Relaxed structures: Fm-3m KI(100) on P3221 SiO2(10-11)

4 cells of KI(100) on 3 of SiO2(10-11), with [01-1] along [1-10-1]; the film is strained by +4.2% and −2.5% in the plane and +0.1% along its normal. The learned potential PET-MAD placed the film on the substrate, for up to three pairs of terminations. DFT then relaxed up to 6 Å on each side of the interface, with the rest of the substrate held and the rest of the film rigid, and the same atoms of each slab alone.

The interface (24 I, 24 K, 108 O and 54 Si atoms), relaxed in r2SCAN+rVV10:
210
Lattice="-7.311 -6.8404 0 7.311 -6.8404 0 0 0 53.76" pbc="T T F"
O -4.094 -6.699 7.426
O 0.78 -6.699 7.426
O 5.654 -6.699 7.426
O -1.694 -8.196 7.573
O 3.18 -8.196 7.573
O 0.743 -1.355 7.573
Si -2.732 -6.988 8.037
Si 2.142 -6.988 8.037
Si 7.016 -6.988 8.037
O -3.172 -10.364 8.159
O 1.702 -10.364 8.159
O -0.735 -3.524 8.159
Si -1.994 -9.377 8.616
Si 2.88 -9.377 8.616
Si 0.443 -2.537 8.616
O 0.51 -12.634 8.771
O -1.927 -5.794 8.771
O 2.947 -5.794 8.771
Si 0.67 -11.102 9.164
O -0.741 -10.239 9.181
Si -1.767 -4.262 9.164
Si 3.107 -4.262 9.164
O -3.178 -3.399 9.181
O 1.696 -3.399 9.181
O -2.891 -8.199 9.615
O 1.983 -8.199 9.615
O -0.454 -1.358 9.615
O 1.455 -11.072 10.613
O -0.982 -4.232 10.613
O 3.892 -4.232 10.613
Si -3.702 -7.757 11.005
Si 1.172 -7.757 11.005
Si 6.046 -7.757 11.005
O -3.898 -6.143 10.984
O 0.976 -6.143 10.984
O 5.85 -6.143 10.984
O -5.158 -8.42 11.207
O -0.284 -8.42 11.207
O 4.59 -8.42 11.207
Si -4.792 -4.936 11.623
Si 0.082 -4.936 11.623
Si 4.956 -4.936 11.623
O -1.33 -10.636 12.202
O -2.744 -8.309 12.181
O 2.13 -8.309 12.181
O -3.767 -3.795 12.202
O 1.107 -3.795 12.202
O -0.307 -1.468 12.181
Si -1.305 -9.024 12.329
Si 3.569 -9.024 12.329
Si 1.132 -2.183 12.329
O -5.636 -5.576 12.839
O -0.762 -5.576 12.839
O 4.112 -5.576 12.839
O -0.762 -8.64 13.797
O 4.112 -8.64 13.797
O 1.675 -1.8 13.797
Si 1.132 -12.033 14.307
Si -1.305 -5.192 14.307
Si 3.569 -5.192 14.307
O 1.107 -10.421 14.434
O -1.33 -3.581 14.434
O 3.544 -3.581 14.434
O -0.345 -12.648 14.502
O -2.782 -5.807 14.502
O 2.092 -5.807 14.502
Si -4.701 -9.226 14.979
Si 0.173 -9.226 14.979
Si -2.264 -2.385 14.979
O -3.767 -8.031 15.524
O 1.107 -8.031 15.524
O 5.981 -8.031 15.524
O -5.219 -5.804 15.455
O -0.345 -5.804 15.455
O 4.529 -5.804 15.455
Si -3.742 -6.419 15.65
Si 1.132 -6.419 15.65
Si 6.006 -6.419 15.65
O -0.762 -9.812 16.16
O 4.112 -9.812 16.16
O 1.675 -2.971 16.16
O -0.762 -12.876 17.119
O -3.199 -6.035 17.119
O 1.675 -6.035 17.119
Si -1.305 -9.428 17.629
Si 3.569 -9.428 17.629
Si 1.132 -2.588 17.629
O -2.782 -10.043 17.824
O 2.092 -10.043 17.824
O -6.204 -7.816 17.756
O -1.33 -7.816 17.756
O 3.544 -7.816 17.756
O -0.345 -3.202 17.824
Si 0.173 -13.462 18.3
Si -2.264 -6.621 18.3
Si 2.61 -6.621 18.3
O 1.107 -12.267 18.845
O -0.345 -10.04 18.777
O -1.33 -5.426 18.845
O 3.544 -5.426 18.845
O -2.782 -3.2 18.777
O 2.092 -3.2 18.777
Si 1.132 -10.655 18.972
Si -1.305 -3.814 18.972
Si 3.569 -3.814 18.972
O -3.199 -7.207 19.482
O 1.675 -7.207 19.482
O 6.549 -7.207 19.482
O -3.199 -10.271 20.44
O 1.675 -10.271 20.44
O -0.762 -3.431 20.44
Si 6.018 -6.788 20.942
O -1.279 -12.012 21.044
Si -3.727 -6.81 20.958
Si 1.152 -6.801 20.953
O 1.178 -5.182 21.008
O -3.75 -5.194 21.092
O -5.211 -7.401 21.161
O -0.329 -7.371 21.229
O 4.527 -7.357 21.153
Si -2.219 -10.827 21.597
Si 2.644 -10.816 21.61
Si 0.232 -4.008 21.575
O 3.591 -9.618 22.118
O -2.771 -7.417 22.11
O 2.101 -7.414 22.104
O 1.143 -2.802 22.123
O -0.341 -0.567 22.082
O -1.298 -9.631 22.154
Si 3.587 -8.007 22.297
Si 1.128 -1.191 22.292
Si -1.295 -8.021 22.356
O 1.727 -11.333 22.844
O -0.628 -4.665 22.784
O 4.203 -4.598 22.811
O -5.696 -7.663 23.773
O 4.089 -7.646 23.779
O -0.827 -7.713 23.869
O -1.232 -2.518 24.132
Si -1.19 -4.123 24.191
Si 1.216 -10.989 24.322
Si 3.658 -4.17 24.257
O -3.78 -9.42 24.384
O 2.233 -4.882 24.51
O -2.62 -4.826 24.451
O -0.198 -11.727 24.562
O 1.073 -9.409 24.586
Si 5.03 -8.345 24.915
Si -4.805 -8.264 24.992
Si 0.043 -8.239 25.145
O -3.705 -7.066 25.306
O -5.048 -4.745 25.432
O 4.662 -4.71 25.437
O -0.224 -4.629 25.409
O 5.97 -7.086 25.453
O 1.071 -6.993 25.523
Si -3.616 -5.495 25.504
Si -1.251 -12.346 25.597
Si 1.175 -5.403 25.586
O 4.38 -9.114 26.098
O 1.786 -1.908 26.287
O -0.684 -8.672 26.468
K 2.243 -9.494 27.19
K -3.035 -9.258 27.286
K -0.509 -2.108 27.481
I -0.517 -11.98 27.949
I -2.845 -5.332 27.88
I 1.871 -4.905 27.922
K -0.068 -7.546 28.756
I 3.942 -8.05 29.566
I -1.365 -6.638 31.893
I 2.223 -3.24 32.036
K -1.726 -3.075 32.136
K -5.013 -6.653 32.32
K 2.539 -6.686 32.329
K -1.541 -10.089 32.426
I 1.936 -10.123 32.425
I 6.184 -6.566 32.507
I -1.424 -10.064 35.811
K 2.232 -10.064 35.811
I -5.079 -6.644 35.811
K -1.424 -6.644 35.811
I 2.232 -6.644 35.811
K 5.887 -6.644 35.811
I -1.424 -3.224 35.811
K 2.232 -3.224 35.811
K -1.424 -10.064 39.322
I 2.232 -10.064 39.322
K -5.079 -6.644 39.322
I -1.424 -6.644 39.322
K 2.232 -6.644 39.322
I 5.887 -6.644 39.322
K -1.424 -3.224 39.322
I 2.232 -3.224 39.322
I -1.424 -10.058 42.81
K 2.24 -10.059 42.835
I -5.08 -6.637 42.81
K -1.415 -6.639 42.835
I 2.231 -6.637 42.81
K 5.896 -6.639 42.835
I -1.424 -3.217 42.81
K 2.24 -3.219 42.835
K -1.414 -10.059 46.277
I 2.238 -10.057 46.342
K -5.07 -6.639 46.277
I -1.417 -6.637 46.342
K 2.241 -6.639 46.277
I 5.894 -6.637 46.342
K -1.415 -3.219 46.277
I 2.238 -3.216 46.342

The strained slab of Fm-3m KI(100) alone (24 I and 24 K atoms), relaxed in r2SCAN+rVV10:
48
Lattice="-7.311 -6.8404 0 7.311 -6.8404 0 0 0 30.72" pbc="T T F"
I -1.405 -10.078 6.585
K 2.252 -10.08 6.65
I -5.061 -6.657 6.585
K -1.403 -6.66 6.65
I 2.25 -6.657 6.585
K 5.907 -6.66 6.65
I -1.405 -3.237 6.585
K 2.252 -3.24 6.65
K -1.405 -10.084 10.092
I 2.25 -10.082 10.117
K -5.06 -6.663 10.092
I -1.405 -6.662 10.117
K 2.251 -6.663 10.092
I 5.906 -6.662 10.117
K -1.405 -3.243 10.092
I 2.25 -3.242 10.117
I -1.408 -10.085 13.604
K 2.248 -10.085 13.604
I -5.063 -6.665 13.604
K -1.408 -6.665 13.604
I 2.248 -6.665 13.604
K 5.903 -6.665 13.604
I -1.408 -3.245 13.604
K 2.248 -3.245 13.604
K -1.408 -10.085 17.115
I 2.248 -10.085 17.115
K -5.063 -6.665 17.115
I -1.408 -6.665 17.115
K 2.248 -6.665 17.115
I 5.903 -6.665 17.115
K -1.408 -3.245 17.115
I 2.248 -3.245 17.115
I -1.408 -10.079 20.603
K 2.256 -10.081 20.628
I -5.063 -6.659 20.603
K -1.399 -6.66 20.628
I 2.248 -6.659 20.603
K 5.912 -6.66 20.628
I -1.408 -3.239 20.603
K 2.256 -3.24 20.628
K -1.398 -10.081 24.07
I 2.254 -10.078 24.135
K -5.054 -6.66 24.07
I -1.401 -6.658 24.135
K 2.257 -6.66 24.07
I 5.91 -6.658 24.135
K -1.398 -3.24 24.07
I 2.254 -3.238 24.135

The interface (24 I, 24 K, 108 O and 54 Si atoms), relaxed in r2SCAN+rVV10:
210
Lattice="-7.311 -6.8404 0 7.311 -6.8404 0 0 0 53.76" pbc="T T F"
O -0.618 -11.086 6.523
O -3.055 -4.245 6.523
O 1.819 -4.245 6.523
Si -1.241 -10.576 7.816
Si -3.678 -3.736 7.816
Si 1.196 -3.736 7.816
O -1.223 -8.845 8.015
O 3.651 -8.845 8.015
O 1.214 -2.004 8.015
O -2.802 -10.886 8.204
O 2.072 -10.886 8.204
O -0.365 -4.046 8.204
Si -1.845 -7.809 8.978
Si 3.029 -7.809 8.978
Si 0.592 -0.969 8.978
O -6.16 -6.359 9.074
O -1.286 -6.359 9.074
O 3.588 -6.359 9.074
O -0.416 -11.012 9.212
O -2.853 -4.172 9.212
O 2.021 -4.172 9.212
Si 1.095 -11.535 9.265
Si -1.342 -4.695 9.265
Si 3.532 -4.695 9.265
O -3.141 -8.167 9.821
O 1.733 -8.167 9.821
O -0.704 -1.326 9.821
O 1.631 -11.27 10.773
O -0.806 -4.429 10.773
O 4.068 -4.429 10.773
Si -3.751 -7.775 11.295
Si 1.123 -7.775 11.295
Si 5.997 -7.775 11.295
O -5.261 -8.377 11.39
O -0.387 -8.377 11.39
O 4.487 -8.377 11.39
O -3.767 -6.181 11.398
O 1.107 -6.181 11.398
O 5.981 -6.181 11.398
Si -4.716 -4.979 11.924
Si 0.158 -4.979 11.924
Si 5.032 -4.979 11.924
O -2.799 -8.429 12.41
O 2.075 -8.429 12.41
O -0.362 -1.588 12.41
O -1.33 -10.636 12.469
O -3.767 -3.795 12.469
O 1.107 -3.795 12.469
Si -1.305 -9.024 12.596
Si 3.569 -9.024 12.596
Si 1.132 -2.183 12.596
O -5.636 -5.576 13.106
O -0.762 -5.576 13.106
O 4.112 -5.576 13.106
O -0.762 -8.64 14.064
O 4.112 -8.64 14.064
O 1.675 -1.8 14.064
Si 1.132 -12.033 14.574
Si -1.305 -5.192 14.574
Si 3.569 -5.192 14.574
O 1.107 -10.421 14.701
O -1.33 -3.581 14.701
O 3.544 -3.581 14.701
O -0.345 -12.648 14.769
O -2.782 -5.807 14.769
O 2.092 -5.807 14.769
Si -4.701 -9.226 15.246
Si 0.173 -9.226 15.246
Si -2.264 -2.385 15.246
O -5.219 -5.804 15.723
O -0.345 -5.804 15.723
O 4.529 -5.804 15.723
O -3.767 -8.031 15.791
O 1.107 -8.031 15.791
O 5.981 -8.031 15.791
Si -3.742 -6.419 15.918
Si 1.132 -6.419 15.918
Si 6.006 -6.419 15.918
O -0.762 -9.812 16.427
O 4.112 -9.812 16.427
O 1.675 -2.971 16.427
O -0.762 -12.876 17.386
O -3.199 -6.035 17.386
O 1.675 -6.035 17.386
Si -1.305 -9.428 17.896
Si 3.569 -9.428 17.896
Si 1.132 -2.588 17.896
O -6.204 -7.816 18.022
O -1.33 -7.816 18.022
O 3.544 -7.816 18.022
O -2.782 -10.043 18.091
O 2.092 -10.043 18.091
O -0.345 -3.202 18.091
Si 0.173 -13.462 18.567
Si -2.264 -6.621 18.567
Si 2.61 -6.621 18.567
O -0.345 -10.04 19.044
O -2.782 -3.2 19.044
O 2.092 -3.2 19.044
O 1.107 -12.267 19.112
O -1.33 -5.426 19.112
O 3.544 -5.426 19.112
Si 1.132 -10.655 19.239
Si -1.305 -3.814 19.239
Si 3.569 -3.814 19.239
O -3.199 -7.207 19.749
O 1.675 -7.207 19.749
O 6.549 -7.207 19.749
O -3.199 -10.271 20.707
O 1.675 -10.271 20.707
O -0.762 -3.431 20.707
Si -3.761 -6.774 21.199
Si 1.069 -6.764 21.165
Si 5.926 -6.78 21.16
O -0.401 -7.367 21.253
O -5.306 -7.278 21.344
O 4.405 -7.329 21.253
O -3.76 -5.174 21.346
O -1.32 -12.041 21.36
O 1.13 -5.181 21.357
Si -2.236 -10.799 21.9
Si 2.599 -10.84 21.913
Si 0.205 -3.953 21.9
O 1.2 -2.734 22.233
O -1.229 -9.607 22.27
O 3.579 -9.6 22.252
O -2.786 -7.431 22.305
O -0.491 -0.663 22.449
Si -1.298 -8.018 22.458
Si 3.589 -8.036 22.468
O 1.989 -7.419 22.484
Si 1.207 -1.172 22.538
O 4.202 -4.433 23.142
O 1.709 -11.286 23.163
O -0.661 -4.407 23.154
O 4.395 -7.651 23.792
O -0.469 -7.62 23.787
O -5.543 -7.613 23.952
Si 5.978 -7.642 24.142
Si 1.074 -7.664 24.213
O 1.734 -9.071 24.475
O -3.346 -9.019 24.497
Si 3.808 -3.8 24.619
O -0.754 -2.21 24.557
Si 1.409 -10.681 24.684
Si -1.032 -3.843 24.668
O 6.406 -6.303 24.77
O 2.259 -4.104 24.844
O -2.583 -4.051 24.918
O -3.427 -6.459 25.014
O -0.132 -10.783 25.063
Si -4.29 -7.796 25.053
O 1.545 -6.494 25.091
O -2.551 -11.285 25.716
O -0.093 -4.545 25.727
O 2.359 -11.331 25.756
Si -1.031 -11.898 25.918
Si -3.416 -5.073 25.954
Si 1.458 -5.037 25.954
I -5.326 -8.335 27.156
O -0.676 -12.388 27.314
O -2.914 -5.206 27.395
O 1.99 -5.173 27.381
K 3.933 -4.128 28.878
K 0.663 -6.452 29.332
I 0.064 -9.812 29.483
K -3.377 -3.812 29.475
K -0.134 -13.324 29.574
I 3.919 -7.347 29.649
I 0.146 -3.119 29.758
I -3.376 -10.481 32.833
K 0.255 -10.296 32.934
K 3.939 -7.079 33.022
I -6.928 -6.881 33.029
I 0.256 -6.887 32.979
I -3.402 -3.704 33
K -3.315 -7.104 33.1
K 0.301 -3.484 33.076
K -3.366 -10.419 36.502
I 0.29 -10.419 36.502
K -7.022 -6.999 36.502
I -3.366 -6.999 36.502
K 0.289 -6.999 36.502
I 3.945 -6.999 36.502
K -3.366 -3.579 36.502
I 0.289 -3.579 36.502
I -3.366 -10.419 40.013
K 0.29 -10.419 40.013
I -7.022 -6.999 40.013
K -3.366 -6.999 40.013
I 0.289 -6.999 40.013
K 3.945 -6.999 40.013
I -3.366 -3.579 40.013
K 0.289 -3.579 40.013
K -3.358 -10.414 43.526
I 0.289 -10.413 43.501
K -7.013 -6.994 43.526
I -3.366 -6.993 43.501
K 0.298 -6.994 43.526
I 3.945 -6.993 43.501
K -3.358 -3.574 43.526
I 0.289 -3.572 43.501
I -3.36 -10.412 47.033
K 0.299 -10.414 46.968
I -7.015 -6.992 47.033
K -3.357 -6.994 46.968
I 0.296 -6.992 47.033
K 3.954 -6.994 46.968
I -3.36 -3.572 47.033
K 0.299 -3.574 46.968
